Relaxed surfaces of La2CoHfO6 (P21/c)

Miller indices refer to the conventional cell with roughly a = 8.1 Å, b = 5.7 Å, c = 5.8 Å, beta = 90.3°. A slab's termination, or an adsorbate's site, needn't be the most stable one. Unless it was free, the lattice is the bulk crystal's, which may come from another functional.

A (11-1) slab with OH added as an adsorbate (Co12HHf12La24O73, net moment 1 μB), relaxed in r2SCAN+U with the first 34 atoms held:
122
Lattice="8.0366 0 0 0.4441 18.3822 0 0 0 26.4134" pbc="T T F"
O 6.053 0.544 6.738
O 2.258 9.735 6.738
O 1.838 6.46 7.161
O 6.076 15.651 7.16
La 7.781 1.839 7.549
La 3.985 11.029 7.549
O 1.906 0.808 7.617
O 6.146 10 7.622
La 4.124 1.718 7.654
La 0.328 10.909 7.654
O 6.712 6.163 7.794
O 4.396 7.74 7.762
O 2.916 15.354 7.793
O 0.599 16.932 7.762
O 5.836 3.261 7.959
Hf 2.4 8.11 7.986
O 2.04 12.452 7.959
Hf 6.64 17.301 7.986
Hf 6.334 8.033 8.21
Hf 2.538 17.225 8.209
O 2.693 3.72 8.27
O 6.933 12.912 8.27
La 4.478 5.262 8.582
La 0.683 14.453 8.584
O 0.325 8.587 8.656
O 4.564 17.779 8.656
La 0.692 5.37 8.761
La 4.933 14.56 8.761
O 6.794 0.68 9.296
O 2.997 9.871 9.296
O 0.197 3.18 9.734
O 2.652 6.854 9.731
O 4.437 12.372 9.734
O 6.892 16.045 9.731
Co 2.236 2.745 9.936
Co 6.466 11.953 9.945
Co 6.2 2.728 9.956
Co 2.389 11.932 9.968
O 4.193 2.138 10.132
O 0.358 11.314 10.128
O 6.028 7.869 10.191
O 2.229 17.035 10.188
O 5.649 4.785 10.613
O 1.818 13.952 10.607
La 3.859 0.016 11.079
La 8.151 9.195 11.094
O 4.445 15.329 11.143
La 7.937 0.042 11.201
O 2.489 4.399 11.224
O 0.22 6.178 11.19
La 4.129 9.271 11.208
O 6.71 13.588 11.228
O 1.782 1.458 11.486
O 6.039 10.643 11.614
Hf 2.282 6.396 11.71
Hf 6.247 6.409 11.733
Hf 2.455 15.559 11.725
Hf 6.504 15.591 11.699
O 6.507 2.173 11.954
O 2.707 11.358 11.952
O 2.055 8.399 12.191
O 6.215 17.574 12.189
La 0.361 3.621 12.252
O 4.269 6.748 12.256
La 4.608 12.814 12.319
O 0.459 15.928 12.264
La 4.363 3.506 12.403
La 0.521 12.695 12.436
O 6.765 8.038 12.903
O 3.014 17.165 12.896
O 6.443 4.988 13.302
O 0.322 10.524 13.312
O 2.688 14.141 13.276
O 4.125 1.374 13.429
Co 6.062 0.849 13.471
Co 2.076 0.908 13.473
Co 2.248 10.081 13.522
Co 6.381 10.195 13.528
O 1.825 5.804 13.607
O 5.941 15.002 13.572
O 0.029 0.495 13.698
O 4.29 9.892 13.796
O 6.209 12.151 13.905
O 1.653 2.925 14.034
La 4.03 7.594 14.682
O 0.42 13.897 14.714
La 8.38 16.683 14.734
O 4.174 4.309 14.804
La 0.213 7.356 14.822
La 4.511 16.633 14.762
O 1.934 8.958 15.091
O 6.263 18.2 15.141
Hf 6.169 4.704 15.298
O 6.536 9.499 15.277
Hf 2.416 13.834 15.285
Hf 6.47 13.786 15.304
O 2.265 0.228 15.37
Hf 2.161 4.546 15.362
O 0.117 4.81 15.545
O 4.402 13.646 15.45
La 0.332 1.742 15.907
O 5.972 6.613 15.909
O 2.371 15.735 15.923
La 4.106 1.646 15.979
O 6.22 2.811 15.999
La 4.628 11.011 16.124
O 2.296 11.974 16.061
O 6.597 15.644 16.139
O 2.495 6.371 16.157
La 0.282 10.654 16.386
O 6.661 12.297 16.591
O 2.248 2.98 16.662
O 4.106 8.763 16.833
O 0.481 17.913 16.922
Co 2.246 8.097 17.02
Co 6.492 17.399 17.042
Co 2.524 17.461 17.005
O 0.303 8.342 17.081
Co 6.165 8.302 17.058
O 4.521 17.792 17.15
O 6.284 10.019 18
H 6.127 10.019 18.945

A (11-1) slab with OH added as an adsorbate (Co12HHf12La24O73, net moment 1 μB), relaxed in r2SCAN+U with the first 34 atoms held:
122
Lattice="8.0366 0 0 0.4441 18.3822 0 0 0 26.4134" pbc="T T F"
O 6.053 0.544 6.738
O 2.258 9.735 6.738
O 1.838 6.46 7.161
O 6.076 15.651 7.16
La 7.781 1.839 7.549
La 3.985 11.029 7.549
O 1.906 0.808 7.617
O 6.146 10 7.622
La 4.124 1.718 7.654
La 0.328 10.909 7.654
O 6.712 6.163 7.794
O 4.396 7.74 7.762
O 2.916 15.354 7.793
O 0.599 16.932 7.762
O 5.836 3.261 7.959
Hf 2.4 8.11 7.986
O 2.04 12.452 7.959
Hf 6.64 17.301 7.986
Hf 6.334 8.033 8.21
Hf 2.538 17.225 8.209
O 2.693 3.72 8.27
O 6.933 12.912 8.27
La 4.478 5.262 8.582
La 0.683 14.453 8.584
O 0.325 8.587 8.656
O 4.564 17.779 8.656
La 0.692 5.37 8.761
La 4.933 14.56 8.761
O 6.794 0.68 9.296
O 2.997 9.871 9.296
O 0.197 3.18 9.734
O 2.652 6.854 9.731
O 4.437 12.372 9.734
O 6.892 16.045 9.731
Co 2.238 2.744 9.934
Co 6.483 11.945 9.947
Co 6.2 2.729 9.96
Co 2.391 11.926 9.963
O 4.194 2.137 10.129
O 0.396 11.322 10.132
O 6.027 7.861 10.188
O 2.24 17.022 10.19
O 5.638 4.783 10.616
O 1.847 13.924 10.62
La 3.872 0.017 11.084
La 8.122 9.206 11.081
La 7.947 0.052 11.193
O 2.491 4.405 11.213
O 0.212 6.171 11.164
La 4.142 9.239 11.192
O 6.727 13.587 11.24
O 4.464 15.316 11.156
O 1.795 1.455 11.484
O 6.033 10.642 11.526
Hf 2.274 6.403 11.708
Hf 6.253 6.396 11.731
Hf 2.475 15.56 11.736
Hf 6.512 15.598 11.703
O 6.507 2.185 11.956
O 2.682 11.297 12.045
O 2.01 8.405 12.166
O 6.254 17.59 12.156
La 0.375 3.621 12.256
O 4.263 6.763 12.262
La 4.635 12.792 12.301
O 0.48 15.907 12.259
La 4.351 3.502 12.404
La 0.541 12.733 12.452
O 6.786 8.023 12.904
O 3.036 17.153 12.903
O 6.466 5.004 13.307
O 2.704 14.128 13.289
O 4.132 1.374 13.422
O 0.454 10.581 13.449
Co 6.059 0.846 13.471
Co 2.09 0.898 13.474
Co 2.267 10.087 13.525
Co 6.369 10.162 13.501
O 1.759 5.775 13.575
O 6.012 15.051 13.598
O 0.032 0.525 13.7
O 4.132 9.822 13.753
O 1.726 2.934 14.008
O 6.119 12.179 13.959
La 4.113 7.587 14.713
O 0.42 13.84 14.727
La 8.336 16.685 14.714
O 4.185 4.395 14.782
La 0.22 7.336 14.79
La 4.488 16.567 14.83
O 1.938 9.013 14.985
O 6.249 18.171 15.13
Hf 2.178 4.539 15.338
Hf 6.182 4.688 15.299
O 6.44 9.47 15.347
Hf 2.417 13.848 15.298
Hf 6.463 13.796 15.331
O 2.254 0.234 15.375
O 0.129 4.745 15.543
O 4.406 13.88 15.529
La 0.339 1.759 15.896
O 6.026 6.591 15.942
O 2.286 15.758 15.927
La 4.107 1.598 15.988
O 6.199 2.791 15.972
O 2.361 11.976 16.03
O 2.46 6.414 16.095
La 0.271 10.685 16.244
La 4.674 10.978 16.19
O 6.659 15.654 16.176
O 2.278 2.989 16.648
O 6.646 12.308 16.625
O 4.086 8.757 16.852
O 0.464 17.966 16.94
Co 2.263 8.108 17.023
O 0.355 8.39 17.031
Co 2.474 17.467 17.011
Co 6.223 8.297 17.083
Co 6.503 17.405 17.055
O 4.507 17.766 17.146
O 6.279 10.001 18.035
H 6.342 10.057 18.989

A (11-1) slab with OH added as an adsorbate (Co12HHf12La24O73, net moment 1 μB), relaxed in r2SCAN+U with the first 34 atoms held:
122
Lattice="8.0366 0 0 0.4441 18.3822 0 0 0 26.4134" pbc="T T F"
O 6.053 0.544 6.738
O 2.258 9.735 6.738
O 1.838 6.46 7.161
O 6.076 15.651 7.16
La 7.781 1.839 7.549
La 3.985 11.029 7.549
O 1.906 0.808 7.617
O 6.146 10 7.622
La 4.124 1.718 7.654
La 0.328 10.909 7.654
O 6.712 6.163 7.794
O 4.396 7.74 7.762
O 2.916 15.354 7.793
O 0.599 16.932 7.762
O 5.836 3.261 7.959
Hf 2.4 8.11 7.986
O 2.04 12.452 7.959
Hf 6.64 17.301 7.986
Hf 6.334 8.033 8.21
Hf 2.538 17.225 8.209
O 2.693 3.72 8.27
O 6.933 12.912 8.27
La 4.478 5.262 8.582
La 0.683 14.453 8.584
O 0.325 8.587 8.656
O 4.564 17.779 8.656
La 0.692 5.37 8.761
La 4.933 14.56 8.761
O 6.794 0.68 9.296
O 2.997 9.871 9.296
O 0.197 3.18 9.734
O 2.652 6.854 9.731
O 4.437 12.372 9.734
O 6.892 16.045 9.731
Co 2.235 2.739 9.932
Co 6.465 11.941 9.94
Co 6.198 2.733 9.96
Co 2.41 11.916 9.959
O 4.192 2.134 10.13
O 0.384 11.33 10.138
O 6.022 7.859 10.19
O 2.247 17.028 10.192
O 5.632 4.772 10.616
O 1.855 13.955 10.605
La 3.88 0.021 11.087
La 8.096 9.222 11.1
La 7.943 0.055 11.19
O 2.489 4.394 11.209
O 0.205 6.151 11.167
La 4.118 9.242 11.226
O 6.726 13.58 11.249
O 4.472 15.315 11.19
O 1.791 1.45 11.482
O 5.993 10.661 11.527
Hf 2.271 6.39 11.698
Hf 6.24 6.391 11.719
Hf 2.476 15.572 11.731
Hf 6.518 15.586 11.709
O 6.497 2.187 11.956
O 2.715 11.323 11.956
O 1.956 8.364 12.231
O 6.258 17.582 12.174
La 0.375 3.616 12.264
O 4.252 6.737 12.258
La 4.622 12.759 12.294
O 0.486 15.917 12.259
La 4.345 3.51 12.414
La 0.578 12.712 12.39
O 6.779 8.014 12.894
O 3.038 17.164 12.904
O 6.469 5.012 13.315
O 2.663 14.128 13.295
O 4.13 1.38 13.431
O 0.307 10.612 13.426
Co 2.09 0.899 13.474
Co 6.049 0.857 13.473
Co 2.25 10.032 13.533
Co 6.288 10.1 13.532
O 1.755 5.734 13.565
O 6.119 15.046 13.637
O 0.018 0.55 13.7
O 4.238 9.694 13.789
O 1.751 2.921 14.004
O 5.902 12.111 14.122
La 0.256 7.314 14.695
La 8.282 16.73 14.681
O 4.186 4.463 14.788
La 4.097 7.515 14.758
O 0.399 13.484 14.834
La 4.467 16.567 14.832
O 6.242 18.162 15.134
O 1.79 8.99 15.165
Hf 2.177 4.519 15.347
Hf 6.189 4.694 15.307
Hf 2.411 13.867 15.291
O 2.236 0.23 15.374
O 6.542 9.396 15.445
Hf 6.407 13.788 15.395
O 0.128 4.665 15.535
O 4.381 14.088 15.566
La 0.325 1.775 15.902
La 0.298 10.962 15.917
O 2.175 15.767 15.885
La 4.097 1.572 16.001
O 6.167 2.79 15.963
O 6.07 6.61 15.956
O 2.475 11.988 16.024
O 2.386 6.388 16.103
La 4.659 10.89 16.185
O 6.726 15.633 16.211
O 2.288 2.974 16.657
O 6.57 12.296 16.704
O 4.026 8.677 16.83
O 0.44 17.995 16.944
Co 2.182 8.103 17.009
Co 2.431 17.458 16.995
Co 6.5 8.295 17.074
Co 6.499 17.384 17.064
O 4.485 17.721 17.125
O 0.233 8.129 17.235
O 6.131 9.866 18.099
H 5.801 9.687 18.985

A (11-1) slab with OH added as an adsorbate (Co12HHf12La24O73, net moment 1 μB), relaxed in r2SCAN+U with the first 34 atoms held:
122
Lattice="8.0366 0 0 0.4441 18.3822 0 0 0 26.4134" pbc="T T F"
O 6.053 0.544 6.738
O 2.258 9.735 6.738
O 1.838 6.46 7.161
O 6.076 15.651 7.16
La 7.781 1.839 7.549
La 3.985 11.029 7.549
O 1.906 0.808 7.617
O 6.146 10 7.622
La 4.124 1.718 7.654
La 0.328 10.909 7.654
O 6.712 6.163 7.794
O 4.396 7.74 7.762
O 2.916 15.354 7.793
O 0.599 16.932 7.762
O 5.836 3.261 7.959
Hf 2.4 8.11 7.986
O 2.04 12.452 7.959
Hf 6.64 17.301 7.986
Hf 6.334 8.033 8.21
Hf 2.538 17.225 8.209
O 2.693 3.72 8.27
O 6.933 12.912 8.27
La 4.478 5.262 8.582
La 0.683 14.453 8.584
O 0.325 8.587 8.656
O 4.564 17.779 8.656
La 0.692 5.37 8.761
La 4.933 14.56 8.761
O 6.794 0.68 9.296
O 2.997 9.871 9.296
O 0.197 3.18 9.734
O 2.652 6.854 9.731
O 4.437 12.372 9.734
O 6.892 16.045 9.731
Co 2.237 2.744 9.937
Co 6.473 11.952 9.946
Co 6.196 2.727 9.957
Co 2.393 11.926 9.963
O 4.189 2.135 10.131
O 0.377 11.323 10.131
O 6.035 7.858 10.191
O 2.236 17.032 10.19
O 5.641 4.773 10.613
O 1.834 13.952 10.615
La 3.869 0.014 11.084
La 8.114 9.218 11.101
O 4.456 15.325 11.149
La 7.94 0.042 11.196
O 2.487 4.398 11.231
O 0.221 6.138 11.197
La 4.128 9.265 11.214
O 6.731 13.583 11.248
O 1.784 1.457 11.488
O 6.028 10.654 11.539
Hf 2.277 6.397 11.702
Hf 6.249 6.395 11.724
Hf 2.465 15.567 11.73
Hf 6.509 15.586 11.705
O 6.502 2.174 11.952
O 2.684 11.348 11.956
O 4.268 6.757 12.242
O 1.999 8.39 12.201
O 6.239 17.579 12.175
La 0.361 3.604 12.252
La 4.606 12.794 12.279
O 0.47 15.923 12.266
La 4.354 3.505 12.41
La 0.555 12.691 12.436
O 6.798 8.001 12.9
O 3.032 17.163 12.902
O 6.443 4.989 13.312
O 2.7 14.142 13.292
O 4.127 1.38 13.429
Co 6.053 0.842 13.47
Co 2.083 0.903 13.475
Co 2.236 10.056 13.533
Co 6.317 10.133 13.509
O 0.301 10.579 13.472
O 1.878 5.827 13.628
O 5.968 15.021 13.593
O 0.026 0.515 13.699
O 4.259 9.774 13.754
O 1.692 2.934 14.026
O 5.958 12.142 14.042
La 4.028 7.534 14.666
O 0.392 13.832 14.72
La 8.334 16.688 14.718
O 4.186 4.35 14.814
La 0.231 7.324 14.761
La 4.482 16.585 14.819
O 1.962 8.913 15.132
O 6.244 18.192 15.141
Hf 6.179 4.695 15.309
Hf 6.439 13.797 15.334
Hf 2.402 13.856 15.282
O 2.257 0.232 15.374
Hf 2.176 4.531 15.377
O 6.46 9.428 15.351
O 0.13 4.789 15.52
O 4.376 13.869 15.597
La 0.333 1.742 15.901
O 6.012 6.613 15.94
O 2.345 11.947 15.945
O 2.273 15.767 15.911
La 4.108 1.614 15.985
O 6.216 2.81 16
La 4.65 11.023 16.047
O 2.492 6.345 16.205
La 0.273 10.681 16.216
O 6.633 15.661 16.163
O 6.662 12.296 16.613
O 2.258 2.968 16.669
O 4.161 8.67 16.863
O 0.46 17.952 16.94
Co 2.224 8.075 17.012
O 0.233 8.31 17.038
Co 6.164 8.32 17.003
Co 2.479 17.468 17.011
Co 6.491 17.407 17.056
O 4.501 17.772 17.152
O 6.255 9.999 17.965
H 6.085 9.971 18.91

A (11-1) slab with OH added as an adsorbate (Co12HHf12La24O73, net moment 1 μB), relaxed in r2SCAN+U with the first 34 atoms held:
122
Lattice="8.0366 0 0 0.4441 18.3822 0 0 0 26.4134" pbc="T T F"
O 6.053 0.544 6.738
O 2.258 9.735 6.738
O 1.838 6.46 7.161
O 6.076 15.651 7.16
La 7.781 1.839 7.549
La 3.985 11.029 7.549
O 1.906 0.808 7.617
O 6.146 10 7.622
La 4.124 1.718 7.654
La 0.328 10.909 7.654
O 6.712 6.163 7.794
O 4.396 7.74 7.762
O 2.916 15.354 7.793
O 0.599 16.932 7.762
O 5.836 3.261 7.959
Hf 2.4 8.11 7.986
O 2.04 12.452 7.959
Hf 6.64 17.301 7.986
Hf 6.334 8.033 8.21
Hf 2.538 17.225 8.209
O 2.693 3.72 8.27
O 6.933 12.912 8.27
La 4.478 5.262 8.582
La 0.683 14.453 8.584
O 0.325 8.587 8.656
O 4.564 17.779 8.656
La 0.692 5.37 8.761
La 4.933 14.56 8.761
O 6.794 0.68 9.296
O 2.997 9.871 9.296
O 0.197 3.18 9.734
O 2.652 6.854 9.731
O 4.437 12.372 9.734
O 6.892 16.045 9.731
Co 2.236 2.744 9.937
Co 6.467 11.941 9.939
Co 6.2 2.722 9.957
Co 2.404 11.934 9.973
O 4.192 2.136 10.136
O 0.381 11.311 10.133
O 6.038 7.85 10.189
O 2.229 17.028 10.186
O 5.646 4.778 10.619
O 1.813 13.948 10.6
La 3.86 0 11.074
La 8.116 9.197 11.075
O 4.448 15.338 11.137
La 7.942 0.023 11.201
O 2.494 4.411 11.234
O 0.229 6.175 11.201
La 4.166 9.277 11.165
O 6.716 13.59 11.212
O 1.783 1.457 11.484
O 6.047 10.612 11.524
Hf 2.288 6.392 11.723
Hf 6.251 6.397 11.749
Hf 2.465 15.538 11.723
Hf 6.506 15.58 11.694
O 2.728 11.329 11.947
O 6.511 2.163 11.958
La 0.36 3.608 12.25
O 2.055 8.434 12.227
O 6.214 17.567 12.194
O 4.271 6.774 12.264
O 0.462 15.912 12.263
La 4.365 3.483 12.405
La 0.522 12.7 12.429
La 4.653 12.776 12.362
O 6.789 8.013 12.914
O 3.01 17.161 12.887
O 6.433 4.971 13.31
O 2.684 14.117 13.259
O 4.133 1.352 13.437
O 0.478 10.486 13.367
Co 6.075 0.836 13.475
Co 2.081 0.891 13.472
Co 2.244 9.975 13.503
Co 6.407 10.154 13.531
O 1.853 5.816 13.624
O 5.934 15.002 13.567
O 0.042 0.466 13.696
O 4.138 9.937 13.837
O 6.396 12.207 13.814
O 1.65 2.91 14.029
La 4.037 7.542 14.732
O 0.446 13.93 14.728
La 4.539 16.646 14.725
La 8.401 16.635 14.739
O 4.176 4.276 14.81
La 8.21 7.332 14.862
O 1.953 8.88 15.098
O 6.29 18.199 15.152
Hf 6.169 4.668 15.31
O 4.42 13.462 15.326
Hf 6.486 13.739 15.273
Hf 2.437 13.787 15.278
O 2.28 0.202 15.37
Hf 2.16 4.517 15.365
O 6.492 9.463 15.383
O 0.119 4.805 15.534
La 0.335 1.688 15.905
O 5.962 6.563 15.947
O 2.455 15.685 15.924
La 4.114 1.624 15.994
O 6.233 2.785 16.02
O 2.262 11.955 16.106
O 6.567 15.616 16.115
O 2.522 6.318 16.195
La 4.625 10.962 16.185
La 8.28 10.61 16.435
O 6.643 12.271 16.596
O 2.239 2.946 16.659
O 4.092 8.712 16.886
O 0.506 17.851 16.915
Co 2.558 17.417 17.001
Co 6.499 17.36 17.039
Co 2.246 8.037 17.06
O 0.318 8.296 17.115
Co 6.15 8.268 17.113
O 4.54 17.785 17.159
O 6.288 9.981 18.08
H 6.147 10.018 19.029

A (11-1) slab with OH added as an adsorbate (Co12HHf12La24O73, net moment 1 μB), relaxed in r2SCAN+U with the first 34 atoms held:
122
Lattice="8.0366 0 0 0.4441 18.3822 0 0 0 26.4134" pbc="T T F"
O 6.053 0.544 6.738
O 2.258 9.735 6.738
O 1.838 6.46 7.161
O 6.076 15.651 7.16
La 7.781 1.839 7.549
La 3.985 11.029 7.549
O 1.906 0.808 7.617
O 6.146 10 7.622
La 4.124 1.718 7.654
La 0.328 10.909 7.654
O 6.712 6.163 7.794
O 4.396 7.74 7.762
O 2.916 15.354 7.793
O 0.599 16.932 7.762
O 5.836 3.261 7.959
Hf 2.4 8.11 7.986
O 2.04 12.452 7.959
Hf 6.64 17.301 7.986
Hf 6.334 8.033 8.21
Hf 2.538 17.225 8.209
O 2.693 3.72 8.27
O 6.933 12.912 8.27
La 4.478 5.262 8.582
La 0.683 14.453 8.584
O 0.325 8.587 8.656
O 4.564 17.779 8.656
La 0.692 5.37 8.761
La 4.933 14.56 8.761
O 6.794 0.68 9.296
O 2.997 9.871 9.296
O 0.197 3.18 9.734
O 2.652 6.854 9.731
O 4.437 12.372 9.734
O 6.892 16.045 9.731
Co 2.234 2.747 9.939
Co 6.478 11.945 9.947
Co 6.191 2.72 9.954
Co 2.403 11.929 9.966
O 4.182 2.135 10.132
O 0.39 11.329 10.134
O 6.036 7.85 10.195
O 2.24 17.034 10.192
O 5.65 4.756 10.61
O 1.839 13.955 10.617
La 3.866 0.014 11.086
La 8.118 9.236 11.114
La 7.938 0.036 11.198
O 0.22 6.123 11.192
La 4.133 9.278 11.205
O 4.461 15.328 11.156
O 2.477 4.396 11.252
O 6.738 13.588 11.252
O 1.778 1.464 11.501
O 6.015 10.657 11.527
Hf 2.258 6.399 11.699
Hf 6.251 6.384 11.71
Hf 2.469 15.566 11.733
Hf 6.512 15.588 11.707
O 6.491 2.162 11.949
O 2.727 11.348 11.968
La 0.339 3.592 12.239
O 4.266 6.719 12.229
O 2.034 8.395 12.19
O 6.237 17.584 12.175
La 4.624 12.793 12.28
O 0.473 15.934 12.266
La 4.349 3.508 12.411
La 0.565 12.689 12.44
O 6.792 7.963 12.922
O 3.035 17.168 12.905
O 6.434 4.977 13.313
O 0.333 10.551 13.344
O 2.702 14.145 13.296
O 4.114 1.395 13.446
Co 6.045 0.843 13.476
Co 2.072 0.912 13.482
Co 2.239 10.059 13.544
Co 6.362 10.121 13.537
O 5.991 15.042 13.607
O 0.02 0.514 13.706
O 1.877 5.906 13.661
O 4.26 9.745 13.817
O 1.643 2.971 14.047
O 5.986 12.152 14.053
La 3.982 7.477 14.576
O 0.394 13.848 14.734
La 8.321 16.673 14.718
O 4.154 4.391 14.809
La 8.172 7.372 14.799
La 4.481 16.583 14.818
O 1.906 8.892 15.125
O 6.236 18.198 15.149
Hf 6.153 4.705 15.307
Hf 6.446 13.795 15.347
Hf 2.405 13.851 15.285
O 2.252 0.248 15.382
Hf 2.139 4.556 15.389
O 6.612 9.411 15.435
O 8.142 4.883 15.558
O 4.381 13.863 15.586
La 0.319 1.729 15.908
O 5.932 6.612 15.942
O 2.349 11.94 15.941
O 2.277 15.767 15.913
La 4.094 1.618 15.997
O 6.207 2.821 15.987
La 4.67 11.022 16.003
O 6.627 15.663 16.178
O 2.517 6.372 16.253
La 0.262 10.689 16.402
O 2.236 2.989 16.669
O 6.648 12.307 16.655
O 4.018 8.73 16.844
O 0.457 17.949 16.942
Co 2.283 8.119 16.981
Co 2.475 17.464 17.01
Co 5.963 8.288 17.056
Co 6.483 17.409 17.062
O 4.494 17.781 17.158
O 0.602 8.457 17.357
O 6.26 9.924 18.028
H 6.141 9.974 18.979

A (11-1) slab with OH added as an adsorbate (Co12HHf12La24O73, net moment 1 μB), relaxed in r2SCAN+U with the first 34 atoms held:
122
Lattice="8.0366 0 0 0.4441 18.3822 0 0 0 26.4134" pbc="T T F"
O 6.053 0.544 6.738
O 2.258 9.735 6.738
O 1.838 6.46 7.161
O 6.076 15.651 7.16
La 7.781 1.839 7.549
La 3.985 11.029 7.549
O 1.906 0.808 7.617
O 6.146 10 7.622
La 4.124 1.718 7.654
La 0.328 10.909 7.654
O 6.712 6.163 7.794
O 4.396 7.74 7.762
O 2.916 15.354 7.793
O 0.599 16.932 7.762
O 5.836 3.261 7.959
Hf 2.4 8.11 7.986
O 2.04 12.452 7.959
Hf 6.64 17.301 7.986
Hf 6.334 8.033 8.21
Hf 2.538 17.225 8.209
O 2.693 3.72 8.27
O 6.933 12.912 8.27
La 4.478 5.262 8.582
La 0.683 14.453 8.584
O 0.325 8.587 8.656
O 4.564 17.779 8.656
La 0.692 5.37 8.761
La 4.933 14.56 8.761
O 6.794 0.68 9.296
O 2.997 9.871 9.296
O 0.197 3.18 9.734
O 2.652 6.854 9.731
O 4.437 12.372 9.734
O 6.892 16.045 9.731
Co 2.236 2.748 9.94
Co 6.474 11.951 9.946
Co 6.194 2.726 9.956
Co 2.394 11.928 9.964
O 4.186 2.137 10.131
O 0.379 11.326 10.133
O 6.036 7.854 10.193
O 2.237 17.033 10.191
O 5.645 4.768 10.615
O 1.833 13.954 10.616
La 3.866 0.016 11.084
La 8.114 9.225 11.112
La 7.938 0.038 11.197
O 2.482 4.398 11.244
O 0.222 6.131 11.203
La 4.129 9.271 11.211
O 4.457 15.325 11.152
O 6.731 13.586 11.251
O 1.78 1.462 11.494
O 6.02 10.658 11.534
Hf 2.268 6.399 11.701
Hf 6.249 6.398 11.726
Hf 2.464 15.566 11.732
Hf 6.508 15.587 11.705
O 6.497 2.168 11.951
O 2.693 11.354 11.956
La 0.348 3.599 12.246
O 4.268 6.744 12.24
O 2.017 8.396 12.191
O 6.235 17.582 12.174
La 4.607 12.794 12.277
O 0.47 15.932 12.264
La 4.354 3.511 12.413
La 0.552 12.686 12.439
O 6.794 7.992 12.909
O 3.033 17.167 12.901
O 6.438 4.982 13.316
O 2.704 14.146 13.294
O 4.121 1.389 13.438
O 0.302 10.559 13.416
Co 6.05 0.844 13.472
Co 2.077 0.909 13.478
Co 2.234 10.061 13.534
Co 6.325 10.131 13.516
O 5.976 15.039 13.602
O 0.023 0.508 13.702
O 1.896 5.873 13.652
O 4.258 9.79 13.775
O 1.661 2.949 14.038
O 5.98 12.151 14.035
La 3.975 7.516 14.635
O 0.394 13.86 14.716
La 8.324 16.676 14.717
O 4.174 4.364 14.817
La 0.207 7.348 14.794
La 4.481 16.592 14.812
O 1.96 8.911 15.125
O 6.241 18.196 15.145
Hf 6.169 4.706 15.309
Hf 6.447 13.796 15.338
Hf 2.398 13.854 15.283
O 2.26 0.24 15.376
Hf 2.161 4.538 15.389
O 6.471 9.429 15.378
O 0.121 4.841 15.54
O 4.378 13.821 15.589
La 0.327 1.731 15.903
O 5.979 6.63 15.949
O 2.332 11.946 15.948
O 2.285 15.765 15.912
La 4.105 1.618 15.991
O 6.217 2.82 15.982
La 4.649 11.057 16.014
O 2.514 6.342 16.236
O 6.621 15.659 16.173
La 0.275 10.649 16.296
O 6.669 12.299 16.616
O 2.248 2.971 16.672
O 4.142 8.679 16.874
O 0.46 17.946 16.939
Co 2.223 8.064 17.023
Co 6.045 8.324 16.985
Co 2.48 17.466 17.01
O 0.281 8.339 17.065
Co 6.486 17.408 17.06
O 4.499 17.78 17.157
O 6.251 9.987 17.977
H 6.091 9.958 18.925
